Relaxed structures from a DFT study of these cases:
- the reaction O-H* + Ru(EtCp)2 → O-Ru(EtCp)* + EtCpH (Ru(EtCp)2 = bis(ethylcyclopentadienyl)ruthenium) at a full inhibitor layer of bis(dimethylamino)dimethylsilane (bound by SiMe2(NMe2)2 + H* → SiC4H12N* + C2H7N; 2.1 per nm²), less one molecule per cell, on amorphous SiO2 with 4.1 OH per nm²
- bis(ethylcyclopentadienyl)ruthenium adsorbed on a full inhibitor layer of bis(dimethylamino)dimethylsilane (bound by SiMe2(NMe2)2 + H* → SiC4H12N* + C2H7N; 2.1 per nm²), less one molecule per cell, on amorphous SiO2 with 4.1 OH per nm²
- the reaction O-[C4H12NSi]* + Ru(EtCp)2 → O-Ru(EtCp)* + [C4H12NSi]EtCp (Ru(EtCp)2 = bis(ethylcyclopentadienyl)ruthenium) at a full inhibitor layer of bis(dimethylamino)dimethylsilane (bound by SiMe2(NMe2)2 + H* → SiC4H12N* + C2H7N; 2.1 per nm²), less one molecule per cell, on amorphous SiO2 with 4.1 OH per nm²
- bis(ethylcyclopentadienyl)ruthenium adsorbed on a full inhibitor layer of bis(dimethylamino)dimethylsilane (bound by SiMe2(NMe2)2 + H* → SiC4H12N* + C2H7N; 2.1 per nm²) on amorphous SiO2 with 4.1 OH per nm²
- the reaction O-H* + Ru(EtCp)2 → O-Ru(EtCp)* + EtCpH (Ru(EtCp)2 = bis(ethylcyclopentadienyl)ruthenium) at a full inhibitor layer of bis(dimethylamino)dimethylsilane (bound by SiMe2(NMe2)2 + H* → SiC4H12N* + C2H7N; 2.1 per nm²) on amorphous SiO2 with 4.1 OH per nm²
- the reaction O-[C4H12NSi]* + Ru(EtCp)2 → O-Ru(EtCp)* + [C4H12NSi]EtCp (Ru(EtCp)2 = bis(ethylcyclopentadienyl)ruthenium) at a full inhibitor layer of bis(dimethylamino)dimethylsilane (bound by SiMe2(NMe2)2 + H* → SiC4H12N* + C2H7N; 2.1 per nm²) on amorphous SiO2 with 4.1 OH per nm²

They can include metastable forms and reference structures, such as a clean host or a free molecule. Learned potentials proposed many of the starting structures, and made any amorphous part.

A slab (C8H34N2O60Si31), relaxed in r2SCAN+rVV10 with the first 34 atoms held:
135
Lattice="12.0481 0 0 -0.1842 12.0409 0 0 0 27.5" pbc="T T F"
H 6.495 8.504 6
H 1.397 2.37 6.221
H 5.891 4.253 6.189
H 11.44 11.547 6.235
O 0.269 11.591 6.618
O 0.771 2.226 6.933
O 8.161 3.645 7.092
H 10.633 4.226 7.212
Si 6.606 3.958 7.436
Si 6.571 8.685 7.449
Si 0.771 0.764 7.654
O 7.192 10.182 7.743
H 2.94 4.14 7.884
Si 9.444 3.98 8.027
O 5.941 2.668 8.148
O 7.549 7.546 8.092
O 5.076 8.57 8.086
O 2.237 0.405 8.21
O 6.488 5.182 8.481
O 9.145 0.083 8.704
O 11.695 0.874 8.784
O 9.067 5.368 8.81
O 3.884 10.753 8.875
O 9.703 2.679 8.951
Si 7.654 6.183 8.968
Si 7.948 10.878 9
Si 3.326 0.06 9.347
Si 10.2 1.178 9.301
Si 4.285 9.267 9.312
O 8.806 9.659 9.647
O 2.968 8.441 9.835
O 6.863 11.426 10.101
O 5.329 9.28 10.562
O 2.308 11.819 10.685
Si 3.022 4.295 9.33
O 3.017 5.889 9.471
O 4.473 1.163 9.661
Si 5.367 2.512 9.663
O 4.392 3.746 9.992
O 1.814 3.583 10.145
O 7.315 6.456 10.523
Si 2.85 7.024 10.577
O 6.557 2.618 10.776
O 10.341 1.078 10.899
Si 9.188 9.484 11.222
O 1.402 6.797 11.277
O 11.738 3.261 11.529
O 10.657 10.036 11.523
O 4.129 7.036 11.588
Si 1.308 3.308 11.661
O 9.01 7.97 11.732
Si 7.088 11.489 11.708
O 9.06 3.161 11.835
Si 10.484 2.326 11.917
Si 4.968 8.403 11.92
O 7.971 0.852 12.036
Si 7.599 2.415 11.998
Si 7.665 7.091 11.962
Si 2.003 0.281 12.141
O 8.141 10.343 12.109
O 1.962 1.919 12.218
O 0.317 11.812 12.363
O 6.406 7.97 12.516
O 1.699 4.579 12.625
Si 1.166 6.123 12.739
O 5.844 11.358 12.729
Si 11.403 10.618 12.836
O 3.99 9.262 12.87
O 7.974 5.972 13.063
O 11.706 6.122 13.344
O 2.745 11.611 13.267
O 10.764 1.819 13.403
O 0.221 9.357 13.365
O 7.059 2.773 13.477
H 9.302 3.864 13.58
O 1.933 7.179 13.725
O 10.349 11.264 13.906
Si 3.367 10.28 13.969
Si 1.137 8.471 14.368
H 7.958 10.336 14.371
Si 5.947 11.321 14.388
Si 10.312 0.739 14.531
O 9.295 4.221 14.478
Si 8.58 5.676 14.534
O 8.754 1.078 14.824
Si 7.36 1.921 14.865
Si 11.312 6.457 14.914
O 9.724 6.764 14.946
O 2.279 9.488 14.887
O 7.136 10.34 14.872
O 4.557 10.726 14.948
O 6.221 0.778 14.956
H 1.49 2.822 15.069
H 5.445 7.952 15.149
H 4.564 6.428 15.238
H 2.532 4.223 15.325
O 0.095 7.785 15.409
O 7.436 5.638 15.657
O 11.235 0.852 15.828
C 1.917 3.476 15.833
C 5.074 7.187 15.835
O 11.691 5.224 15.855
H 7.291 3.818 16.043
O 7.194 2.859 16.155
H 11.33 1.733 16.301
H 2.585 2.874 16.453
H 4.343 7.664 16.491
H 7.836 8.568 16.676
Si 0.571 4.281 16.819
Si 6.523 6.506 16.771
H 9.753 4.027 17.035
H 4.143 5.017 17.155
N 11.557 3.021 17.424
C 7.632 7.826 17.451
H 5.071 3.574 17.603
C 10.198 3.405 17.809
H 1.837 6.155 17.809
H 8.593 7.433 17.789
H 9.577 2.511 17.912
C 4.831 4.605 17.894
N 6.02 5.428 17.997
H 1.13 1.884 18.158
C 1.209 5.35 18.199
H 7.158 8.342 18.288
C 0.119 2.171 18.453
H 11.585 1.253 18.564
H 0.38 5.815 18.738
H 7.282 3.908 18.765
H 10.175 3.947 18.765
H 4.307 4.574 18.857
H 1.806 4.785 18.917
C 6.948 4.929 18.995
H 7.827 5.571 19.059
H 0.165 2.671 19.429
H 6.475 4.911 19.985

A slab (C22H52N2O60RuSi31), relaxed in r2SCAN+rVV10 with the first 34 atoms held:
168
Lattice="12.0481 0 0 -0.1842 12.0409 0 0 0 30" pbc="T T F"
H 6.495 8.504 6
H 1.397 2.37 6.221
H 5.891 4.253 6.189
H 11.44 11.547 6.235
O 0.269 11.591 6.618
O 0.771 2.226 6.933
O 8.161 3.645 7.092
H 10.633 4.226 7.212
Si 6.606 3.958 7.436
Si 6.571 8.685 7.449
Si 0.771 0.764 7.654
O 7.192 10.182 7.744
H 2.94 4.14 7.884
Si 9.444 3.98 8.027
O 5.941 2.668 8.148
O 7.549 7.546 8.092
O 5.076 8.57 8.086
O 2.237 0.405 8.21
O 6.488 5.182 8.481
O 9.145 0.083 8.704
O 11.695 0.874 8.784
O 9.067 5.368 8.81
O 3.884 10.753 8.875
O 9.703 2.679 8.951
Si 7.654 6.183 8.968
Si 7.948 10.878 9.001
Si 3.326 0.06 9.346
Si 10.2 1.178 9.301
Si 4.285 9.267 9.312
O 8.806 9.659 9.647
O 2.968 8.441 9.835
O 6.863 11.426 10.101
O 5.329 9.28 10.562
O 2.308 11.819 10.685
Si 3.023 4.296 9.331
O 3.046 5.893 9.453
O 4.478 1.159 9.663
Si 5.37 2.512 9.662
O 4.385 3.737 9.996
O 1.806 3.612 10.157
O 7.312 6.466 10.518
Si 2.857 7.018 10.565
O 6.577 2.643 10.751
O 10.336 1.072 10.903
O 1.405 6.775 11.246
Si 9.172 9.493 11.231
O 10.63 10.073 11.53
O 11.754 3.217 11.565
O 4.128 7.035 11.588
Si 1.319 3.307 11.676
O 9.003 7.977 11.747
Si 7.076 11.5 11.706
O 9.084 3.151 11.862
Si 4.969 8.401 11.917
O 7.955 0.864 12.015
Si 10.495 2.289 11.963
Si 7.61 2.431 11.981
Si 7.663 7.085 11.962
Si 2 0.299 12.132
O 8.116 10.345 12.116
O 2.018 1.933 12.216
O 0.29 11.889 12.326
O 6.401 7.959 12.522
O 1.693 4.579 12.645
Si 1.148 6.118 12.711
O 5.819 11.378 12.716
Si 11.396 10.684 12.818
O 3.996 9.263 12.869
O 7.947 5.935 13.04
O 11.67 6.139 13.269
O 0.291 9.446 13.283
O 2.707 11.599 13.269
O 7.028 2.799 13.442
O 10.756 1.806 13.463
H 9.374 3.816 13.687
O 1.901 7.187 13.695
H 4.926 5.499 13.812
O 10.384 11.283 13.948
Si 3.359 10.278 13.96
Si 1.126 8.505 14.3
H 7.953 10.441 14.397
Si 5.911 11.365 14.372
Si 8.532 5.66 14.526
Si 10.282 0.759 14.636
O 9.243 4.201 14.562
O 8.667 1.035 14.724
H 4.967 3.993 14.722
Si 7.32 1.927 14.815
C 4.741 5.058 14.796
Si 11.276 6.502 14.831
O 6.132 0.832 14.924
O 9.684 6.755 14.882
O 2.289 9.464 14.88
O 7.119 10.417 14.878
O 4.535 10.749 14.943
H 3.674 5.168 14.999
H 5.84 8.182 15.125
O 0.002 7.878 15.286
O 7.403 5.681 15.66
O 11.773 5.34 15.807
H 11.724 10.382 15.765
O 10.988 0.976 16.011
H 9.872 8.987 16.032
O 7.154 2.845 16.125
H 2.085 3.42 16.098
H 7.51 3.742 16.102
Si 5.789 5.915 16.064
C 5.542 7.748 16.081
H 2.499 6.505 16.216
H 4.497 8.007 16.263
H 1.733 0.2 16.368
H 0.564 2.709 16.653
C 0.069 10.582 16.746
H 6.146 8.248 16.842
C 1.358 3.414 16.918
H 7.804 11.718 16.863
H 4.358 3.626 17.041
H 9.501 2.342 17.094
Si 0.679 5.129 17.136
C 9.507 9.005 17.057
C 1.043 11.595 17.07
C 2.061 6.38 17.209
H 8.8 8.179 17.159
H 8.977 9.944 17.202
H 9.886 5.001 17.501
H 1.704 7.36 17.536
N 5.562 5.241 17.622
H 7.108 0.884 17.737
H 1.869 3.042 17.81
C 7.818 0.061 17.872
Ru 11.372 0.115 17.943
C 4.886 3.998 17.917
H 2.878 6.071 17.866
H 11.175 7.923 17.905
C 11.656 9.976 17.935
C 10.653 8.878 18.052
C 9.472 2.091 18.153
H 5.592 3.218 18.233
H 6.091 10.641 18.258
C 9.078 0.654 18.415
C 10.249 5.331 18.475
N 11.694 5.413 18.486
H 6.837 6.671 18.488
C 1.177 11.625 18.478
H 8.751 2.774 18.635
H 4.152 4.137 18.725
C 6.332 5.737 18.743
H 9.792 6.306 18.697
C 6.996 11.02 18.737
C 10.838 2.098 18.789
H 11.517 2.936 18.756
H 7.663 10.17 18.892
H 2.011 0.237 19.041
C 0.272 10.65 19.016
H 7.103 5.015 19.055
H 10.268 8.863 19.077
H 9.886 4.623 19.23
C 9.808 0.18 19.51
H 5.689 5.929 19.613
H 6.722 11.414 19.719
C 10.891 1.086 19.775
C 0.177 5.719 19.795
H 1.264 5.805 19.764
H 0.123 10.433 20.064
H 9.419 11.313 20.061
H 11.826 6.672 20.174
H 11.967 4.942 20.529
H 11.598 1.003 20.588

A slab (C15H42N2O60RuSi31), relaxed in r2SCAN+rVV10 with the first 34 atoms held:
151
Lattice="12.0481 0 0 -0.1842 12.0409 0 0 0 30" pbc="T T F"
H 6.495 8.504 6
H 1.397 2.37 6.221
H 5.891 4.253 6.189
H 11.44 11.547 6.235
O 0.269 11.591 6.618
O 0.771 2.226 6.933
O 8.161 3.645 7.092
H 10.633 4.226 7.212
Si 6.606 3.958 7.436
Si 6.571 8.685 7.449
Si 0.771 0.764 7.654
O 7.192 10.182 7.744
H 2.94 4.14 7.884
Si 9.444 3.98 8.027
O 5.941 2.668 8.148
O 7.549 7.546 8.092
O 5.076 8.57 8.086
O 2.237 0.405 8.21
O 6.488 5.182 8.481
O 9.145 0.083 8.704
O 11.695 0.874 8.784
O 9.067 5.368 8.81
O 3.884 10.753 8.875
O 9.703 2.679 8.951
Si 7.654 6.183 8.968
Si 7.948 10.878 9.001
Si 3.326 0.06 9.346
Si 10.2 1.178 9.301
Si 4.285 9.267 9.312
O 8.806 9.659 9.647
O 2.968 8.441 9.835
O 6.863 11.426 10.101
O 5.329 9.28 10.562
O 2.308 11.819 10.685
Si 3.021 4.3 9.332
O 3.022 5.895 9.469
O 4.473 1.164 9.662
Si 5.368 2.514 9.668
O 4.39 3.747 9.99
O 1.811 3.605 10.157
O 7.32 6.456 10.524
Si 2.848 7.025 10.579
O 6.544 2.629 10.799
O 10.331 1.066 10.896
Si 9.186 9.487 11.221
O 1.403 6.797 11.28
O 11.733 3.239 11.521
O 10.658 10.042 11.495
O 4.128 7.041 11.589
Si 1.298 3.312 11.668
O 9.015 7.972 11.737
Si 7.087 11.487 11.71
O 9.064 3.159 11.829
Si 10.479 2.309 11.918
Si 4.973 8.404 11.92
O 7.968 0.852 12.026
Si 7.607 2.415 12.007
Si 7.676 7.087 11.964
Si 2.001 0.298 12.132
O 8.14 10.343 12.109
O 1.983 1.933 12.216
O 0.303 11.854 12.323
O 6.407 7.956 12.516
O 1.65 4.581 12.647
Si 1.128 6.127 12.738
O 5.844 11.365 12.739
Si 11.425 10.63 12.791
O 3.998 9.262 12.878
O 7.989 5.962 13.059
O 11.648 6.183 13.298
O 0.306 9.387 13.256
O 2.723 11.61 13.264
O 10.747 1.799 13.4
O 7.112 2.755 13.511
H 5.043 5.558 13.465
H 9.346 3.835 13.64
O 1.902 7.164 13.743
O 10.399 11.231 13.903
Si 3.359 10.285 13.962
H 5.006 3.984 14.248
Si 1.127 8.492 14.323
C 4.78 5.041 14.39
Si 5.937 11.331 14.399
Si 10.353 0.711 14.543
O 9.316 4.221 14.524
H 3.701 5.148 14.522
H 7.989 10.436 14.54
Si 8.546 5.65 14.55
O 8.762 0.954 14.794
Si 7.423 1.869 14.879
Si 11.281 6.501 14.878
O 2.274 9.485 14.885
O 7.102 10.333 14.901
O 4.534 10.754 14.95
O 6.221 0.788 14.971
O 9.682 6.736 15.006
H 5.827 8.134 15.145
O 0.002 7.892 15.334
O 7.344 5.593 15.616
O 11.221 0.962 15.828
O 11.862 5.303 15.771
Si 5.679 5.777 15.833
C 5.403 7.6 15.997
H 4.333 7.823 16.045
H 7.509 3.722 16.129
O 7.344 2.773 16.203
H 4.149 3.395 16.331
H 1.168 2.877 16.642
H 0.211 9.793 16.824
H 5.871 8.022 16.889
H 9.397 11.01 16.871
H 9.951 9.342 17.042
H 2.565 11.119 17.083
H 2.527 5.745 17.195
C 4.531 3.676 17.313
N 5.217 4.951 17.259
Ru 0.321 0.541 17.378
H 11.606 2.683 17.435
Si 0.182 5.027 17.361
C 0.533 3.191 17.478
H 9.727 3.869 17.546
C 9.454 10.165 17.559
C 0.45 10.532 17.572
H 5.195 2.872 17.653
H 1.504 7.102 17.654
C 1.702 11.224 17.725
H 8.865 5.383 17.82
C 1.673 6.036 17.815
H 8.435 9.849 17.785
H 3.678 3.732 18.004
C 9.64 4.719 18.227
H 1.028 2.986 18.428
N 10.907 5.417 18.37
H 6.251 6.309 18.488
C 5.718 5.359 18.556
C 11.606 11.002 18.6
H 10.059 7.333 18.654
C 10.195 10.569 18.829
C 1.791 0.047 18.861
H 1.962 5.89 18.858
H 6.412 4.614 18.971
C 10.778 6.647 19.124
H 2.563 0.714 19.213
H 9.282 4.343 19.194
H 11.736 7.161 19.201
H 4.896 5.485 19.273
H 9.661 11.382 19.331
C 0.291 11.965 19.389
H 10.208 9.73 19.537
H 10.422 6.444 20.142
H 0.068 0.483 20.22

A slab (C8H34N2O60Si31), relaxed in r2SCAN+rVV10 with the first 34 atoms held:
135
Lattice="12.0481 0 0 -0.1842 12.0409 0 0 0 27.5" pbc="T T F"
H 6.495 8.504 6
H 1.397 2.37 6.221
H 5.891 4.253 6.189
H 11.44 11.547 6.235
O 0.269 11.591 6.618
O 0.771 2.226 6.933
O 8.161 3.645 7.092
H 10.633 4.226 7.212
Si 6.606 3.958 7.436
Si 6.571 8.685 7.449
Si 0.771 0.764 7.654
O 7.192 10.182 7.743
H 2.94 4.14 7.884
Si 9.444 3.98 8.027
O 5.941 2.668 8.148
O 7.549 7.546 8.092
O 5.076 8.57 8.086
O 2.237 0.405 8.21
O 6.488 5.182 8.481
O 9.145 0.083 8.704
O 11.695 0.874 8.784
O 9.067 5.368 8.81
O 3.884 10.753 8.875
O 9.703 2.679 8.951
Si 7.654 6.183 8.968
Si 7.948 10.878 9
Si 3.326 0.06 9.347
Si 10.2 1.178 9.301
Si 4.285 9.267 9.312
O 8.806 9.659 9.647
O 2.968 8.441 9.835
O 6.863 11.426 10.101
O 5.329 9.28 10.562
O 2.308 11.819 10.685
Si 3.018 4.295 9.33
O 3.009 5.889 9.473
O 4.473 1.164 9.662
Si 5.365 2.515 9.663
O 4.388 3.748 9.991
O 1.811 3.581 10.144
O 7.318 6.455 10.525
Si 2.846 7.025 10.579
O 6.557 2.634 10.772
O 10.342 1.075 10.899
Si 9.186 9.486 11.224
O 1.401 6.802 11.283
O 11.742 3.254 11.54
O 10.658 10.032 11.521
O 4.129 7.036 11.585
Si 1.312 3.306 11.663
O 9.008 7.972 11.736
Si 7.086 11.492 11.707
O 9.068 3.159 11.838
Si 10.489 2.317 11.923
Si 4.967 8.404 11.92
O 7.964 0.86 12.022
Si 7.601 2.423 11.992
Si 7.666 7.09 11.965
Si 2.004 0.281 12.141
O 8.143 10.351 12.109
O 1.97 1.918 12.217
O 0.315 11.814 12.356
O 6.403 7.964 12.518
O 1.702 4.58 12.622
Si 1.163 6.121 12.742
O 5.839 11.366 12.726
Si 11.413 10.611 12.83
O 3.992 9.257 12.877
O 7.968 5.972 13.07
O 11.702 6.119 13.345
O 0.241 9.354 13.35
O 2.737 11.604 13.268
O 10.769 1.802 13.409
O 7.064 2.786 13.473
H 9.306 3.863 13.572
O 1.933 7.172 13.732
H 5.035 5.607 13.761
O 10.37 11.246 13.915
Si 3.365 10.277 13.973
Si 1.136 8.466 14.37
H 7.982 10.417 14.422
Si 5.936 11.343 14.386
Si 10.298 0.718 14.526
O 9.311 4.216 14.472
Si 8.572 5.662 14.542
H 4.823 4.101 14.65
C 4.747 5.187 14.729
O 8.726 1.024 14.758
Si 7.365 1.909 14.846
O 6.185 0.809 14.939
H 0.977 2.643 14.873
H 3.701 5.458 14.891
Si 11.307 6.449 14.919
O 2.282 9.479 14.893
O 7.138 10.39 14.883
O 4.552 10.737 14.946
O 9.717 6.743 14.967
H 2.364 3.701 15.151
H 6.005 8.219 15.276
O 0.082 7.788 15.401
C 1.592 3.111 15.645
O 7.429 5.602 15.665
O 11.156 0.856 15.864
O 11.713 5.223 15.856
H 7.488 3.755 16.101
Si 5.819 5.896 16.064
H 2.088 2.308 16.195
O 7.268 2.815 16.163
C 5.643 7.731 16.182
H 4.595 8.007 16.318
H 11.168 1.731 16.355
Si 0.516 4.144 16.743
H 4.164 3.677 16.897
H 6.207 8.161 17.012
H 9.709 4.268 17.102
N 11.387 3.058 17.466
N 5.527 5.128 17.562
H 2.25 5.697 17.585
C 4.801 3.889 17.755
H 5.476 3.036 17.893
C 10.093 3.606 17.875
H 9.373 2.795 18.013
C 1.446 5.106 18.032
H 0.854 1.789 18.212
C 11.935 2.193 18.517
H 0.772 5.796 18.546
H 6.906 6.389 18.53
H 4.16 3.965 18.641
H 11.265 1.347 18.686
C 6.358 5.461 18.703
H 10.163 4.168 18.817
H 1.9 4.456 18.782
H 7.094 4.67 18.91
H 0.014 2.728 19.467
H 5.749 5.593 19.607

A slab (C22H52N2O60RuSi31), relaxed in r2SCAN+rVV10 with the first 34 atoms held:
168
Lattice="12.0481 0 0 -0.1842 12.0409 0 0 0 30" pbc="T T F"
H 6.495 8.504 6
H 1.397 2.37 6.221
H 5.891 4.253 6.189
H 11.44 11.547 6.235
O 0.269 11.591 6.618
O 0.771 2.226 6.933
O 8.161 3.645 7.092
H 10.633 4.226 7.212
Si 6.606 3.958 7.436
Si 6.571 8.685 7.449
Si 0.771 0.764 7.654
O 7.192 10.182 7.744
H 2.94 4.14 7.884
Si 9.444 3.98 8.027
O 5.941 2.668 8.148
O 7.549 7.546 8.092
O 5.076 8.57 8.086
O 2.237 0.405 8.21
O 6.488 5.182 8.481
O 9.145 0.083 8.704
O 11.695 0.874 8.784
O 9.067 5.368 8.81
O 3.884 10.753 8.875
O 9.703 2.679 8.951
Si 7.654 6.183 8.968
Si 7.948 10.878 9.001
Si 3.326 0.06 9.346
Si 10.2 1.178 9.301
Si 4.285 9.267 9.312
O 8.806 9.659 9.647
O 2.968 8.441 9.835
O 6.863 11.426 10.101
O 5.329 9.28 10.562
O 2.308 11.819 10.685
Si 3.007 4.306 9.342
O 2.926 5.891 9.554
O 4.468 1.174 9.666
Si 5.367 2.523 9.67
O 4.397 3.769 9.982
O 1.818 3.552 10.146
O 7.318 6.45 10.523
Si 2.799 7.051 10.647
O 6.554 2.63 10.801
O 10.379 1.088 10.894
Si 9.211 9.474 11.207
O 1.388 6.852 11.441
O 10.704 9.996 11.431
O 11.761 3.299 11.571
O 4.111 7.063 11.622
Si 1.334 3.336 11.68
O 9.024 7.963 11.725
Si 7.123 11.497 11.702
O 9.099 3.173 11.811
Si 10.519 2.333 11.914
Si 4.972 8.419 11.925
O 8.019 0.86 12.004
Si 7.644 2.422 11.99
Si 7.676 7.091 11.956
Si 2.022 0.307 12.136
O 8.175 10.347 12.096
O 1.975 1.937 12.228
O 0.345 11.808 12.352
O 6.419 7.979 12.496
O 1.771 4.603 12.622
Si 11.452 10.569 12.745
O 5.887 11.399 12.737
Si 1.217 6.123 12.915
O 4.027 9.308 12.883
O 7.963 5.974 13.068
O 0.303 9.326 13.249
O 2.802 11.682 13.253
O 10.79 1.787 13.389
O 7.18 2.754 13.504
H 9.447 3.931 13.563
O 11.87 5.998 13.737
O 2.01 7.223 13.848
O 10.339 11.175 13.772
H 5.213 4.923 13.961
Si 3.403 10.349 13.959
Si 1.165 8.54 14.377
H 8.01 10.365 14.364
Si 5.995 11.352 14.392
Si 10.404 0.628 14.458
O 9.442 4.295 14.458
Si 8.669 5.725 14.51
O 8.865 0.984 14.842
H 6.212 8.002 14.794
Si 7.505 1.88 14.871
H 1.577 2.663 14.938
O 9.738 6.897 14.851
O 2.285 9.602 14.867
O 7.182 10.362 14.857
O 4.592 10.786 14.95
O 6.31 0.798 14.99
C 4.907 4.834 15.008
H 0.147 3.711 15.061
H 3.864 5.152 15.07
H 1.763 4.388 15.243
Si 11.316 6.571 15.23
H 4.959 3.777 15.271
H 4.583 7.842 15.427
C 1.141 3.519 15.46
O 0.088 8.001 15.451
O 11.437 0.566 15.665
O 7.557 5.599 15.677
C 5.639 7.711 15.673
H 7.697 3.75 16.04
Si 5.96 5.937 16.069
O 7.427 2.827 16.167
H 10.102 9.532 16.32
H 11.611 1.276 16.365
H 2.054 6.516 16.429
O 11.453 5.676 16.525
H 5.897 8.424 16.455
H 10.388 3.539 16.71
H 8.886 7.5 16.807
H 3.36 8.623 16.928
H 8.524 9.977 16.984
H 9.852 11.14 16.977
H 2.43 1.072 17.094
C 9.601 10.09 17.114
H 3.478 2.478 17.167
H 9.691 1.994 17.255
Si 1.133 3.178 17.278
H 3.424 6.16 17.439
C 2.467 6.704 17.427
C 10.395 2.794 17.505
H 5.565 3.543 17.509
C 2.578 2.031 17.598
H 1.74 8.734 17.597
N 11.738 2.233 17.663
N 5.701 5.633 17.74
C 2.686 8.192 17.663
C 9.093 7.282 17.84
H 8.388 5.155 18.048
C 5.529 4.301 18.288
H 10.046 3.279 18.423
C 1.576 6.078 18.423
H 5.8 7.637 18.383
H 11.023 0.457 18.512
C 8.871 6.012 18.486
C 10.043 9.605 18.484
C 1.311 4.594 18.556
Ru 10.984 6.258 18.598
H 11.123 9.741 18.608
C 11.76 1.238 18.73
H 2.785 1.839 18.653
C 9.684 8.178 18.743
H 3.117 8.37 18.651
H 0.69 0.767 18.803
H 4.568 4.22 18.817
C 5.664 6.636 18.786
H 6.321 4.064 19.012
H 2.187 4.227 19.133
H 4.698 6.607 19.311
H 9.574 10.214 19.267
C 0.116 4.64 19.486
H 6.449 6.462 19.532
C 1.016 6.748 19.5
H 11.503 1.665 19.709
H 1.188 7.784 19.749
C 9.306 6.146 19.841
H 11.701 3.745 19.878
C 9.863 7.465 19.976
C 0.166 5.848 20.233
H 9.226 5.396 20.615
H 10.285 7.887 20.877
H 11.819 6.027 21.223

A slab (C11H31NO60RuSi30), relaxed in r2SCAN+rVV10 with the first 34 atoms held:
134
Lattice="12.0481 0 0 -0.1842 12.0409 0 0 0 30" pbc="T T F"
H 6.495 8.504 6
H 1.397 2.37 6.221
H 5.891 4.253 6.189
H 11.44 11.547 6.235
O 0.269 11.591 6.618
O 0.771 2.226 6.933
O 8.161 3.645 7.092
H 10.633 4.226 7.212
Si 6.606 3.958 7.436
Si 6.571 8.685 7.449
Si 0.771 0.764 7.654
O 7.192 10.182 7.744
H 2.94 4.14 7.884
Si 9.444 3.98 8.027
O 5.941 2.668 8.148
O 7.549 7.546 8.092
O 5.076 8.57 8.086
O 2.237 0.405 8.21
O 6.488 5.182 8.481
O 9.145 0.083 8.704
O 11.695 0.874 8.784
O 9.067 5.368 8.81
O 3.884 10.753 8.875
O 9.703 2.679 8.951
Si 7.654 6.183 8.968
Si 7.948 10.878 9.001
Si 3.326 0.06 9.346
Si 10.2 1.178 9.301
Si 4.285 9.267 9.312
O 8.806 9.659 9.647
O 2.968 8.441 9.835
O 6.863 11.426 10.101
O 5.329 9.28 10.562
O 2.308 11.819 10.685
Si 3.018 4.306 9.328
O 3.039 5.901 9.453
O 4.471 1.162 9.656
Si 5.357 2.514 9.659
O 4.38 3.745 9.99
O 1.801 3.622 10.152
O 7.324 6.444 10.527
Si 2.852 7.022 10.571
O 6.539 2.622 10.773
O 10.333 1.089 10.904
Si 9.174 9.485 11.228
O 1.401 6.789 11.251
O 11.729 3.271 11.524
O 10.639 10.055 11.518
O 4.128 7.037 11.586
O 9.039 3.199 11.749
Si 1.299 3.334 11.667
O 8.998 7.972 11.749
Si 7.082 11.509 11.704
Si 10.447 2.37 11.888
Si 4.971 8.399 11.922
Si 7.601 2.452 11.979
Si 7.674 7.06 11.973
Si 1.992 0.305 12.129
O 7.952 0.877 12.053
O 8.129 10.354 12.112
O 1.971 1.943 12.203
O 0.286 11.879 12.332
O 6.404 7.933 12.523
O 1.656 4.601 12.643
Si 1.128 6.151 12.725
O 5.818 11.36 12.696
Si 11.394 10.668 12.81
O 4.001 9.261 12.879
O 7.994 5.911 13.059
O 11.653 6.207 13.278
O 0.235 9.436 13.348
O 2.711 11.606 13.253
O 10.663 1.924 13.418
O 7.086 2.839 13.461
O 1.898 7.217 13.697
H 4.883 5.607 13.754
O 10.333 11.328 13.871
Si 3.35 10.285 13.961
H 9.821 3.933 14.127
H 7.887 10.303 14.271
Si 1.11 8.505 14.351
Si 5.911 11.356 14.354
Si 10.246 0.778 14.499
H 4.923 4.079 14.628
Si 8.513 5.758 14.588
C 4.696 5.142 14.726
O 8.703 1.11 14.845
Si 7.305 1.95 14.832
O 9.235 4.263 14.824
O 6.147 0.832 14.873
H 3.629 5.247 14.937
Si 11.271 6.499 14.879
O 9.667 6.856 14.878
O 2.272 9.493 14.886
O 7.138 10.438 14.86
O 4.532 10.764 14.933
H 5.714 8.233 15.104
O 0.039 7.846 15.368
O 7.335 5.767 15.656
O 11.178 0.899 15.81
O 11.634 5.238 15.756
Si 5.704 5.975 16.037
O 7.05 2.846 16.137
C 5.454 7.805 16.074
H 7.478 3.708 16.192
H 11.081 1.744 16.287
H 4.414 8.062 16.289
H 4.45 3.548 16.843
Ru 10.366 4.129 16.83
H 6.085 8.313 16.805
N 5.406 5.273 17.569
H 9.015 1.739 17.843
C 4.668 4.043 17.786
H 11.338 7.095 17.891
C 9.499 2.652 18.151
H 7.825 4.133 18.195
H 8.843 6.658 18.249
H 11.658 2.061 18.338
C 8.874 3.912 18.334
H 3.719 4.242 18.303
C 10.902 2.831 18.404
H 5.245 3.339 18.399
H 6.267 6.878 18.624
C 9.876 4.881 18.709
C 11.139 4.194 18.774
C 5.7 5.965 18.808
C 10.842 7.22 18.855
H 0.048 4.632 19.011
C 9.611 6.329 18.958
H 10.566 8.269 18.959
H 4.781 6.24 19.343
H 6.294 5.335 19.485
H 11.565 6.987 19.638
H 9.161 6.426 19.955

A molecule (C11H21NSi), relaxed in r2SCAN+rVV10:
34
C11H21NSi
Si 0.326 -1.279 -0.534
C 1.73 -0.988 -1.735
H 1.458 -1.359 -2.726
H 2.035 0.053 -1.837
H 2.606 -1.55 -1.401
C 0.152 -3.124 -0.301
H -0.726 -3.401 0.283
H 1.027 -3.522 0.219
H 0.084 -3.622 -1.27
C -1.142 0.629 -1.906
N -1.125 -0.624 -1.177
C -2.437 -0.962 -0.658
H -0.171 0.827 -2.36
H -1.883 0.586 -2.714
H -1.4 1.481 -1.26
H -2.83 -0.179 0.004
H -2.401 -1.889 -0.087
H -3.149 -1.097 -1.482
C 0.819 -0.513 1.174
C 0.593 0.957 1.143
C 1.448 1.932 0.4
C 1.09 3.39 0.651
C -0.513 1.226 1.893
C -0.999 0.009 2.496
C -0.196 -1.02 2.128
H 1.852 -0.834 1.345
H 2.499 1.759 0.662
H 1.388 1.736 -0.677
H 0.072 3.606 0.323
H 1.763 4.054 0.106
H 1.158 3.634 1.712
H -0.96 2.201 2.031
H -1.869 -0.06 3.135
H -0.296 -2.055 2.422
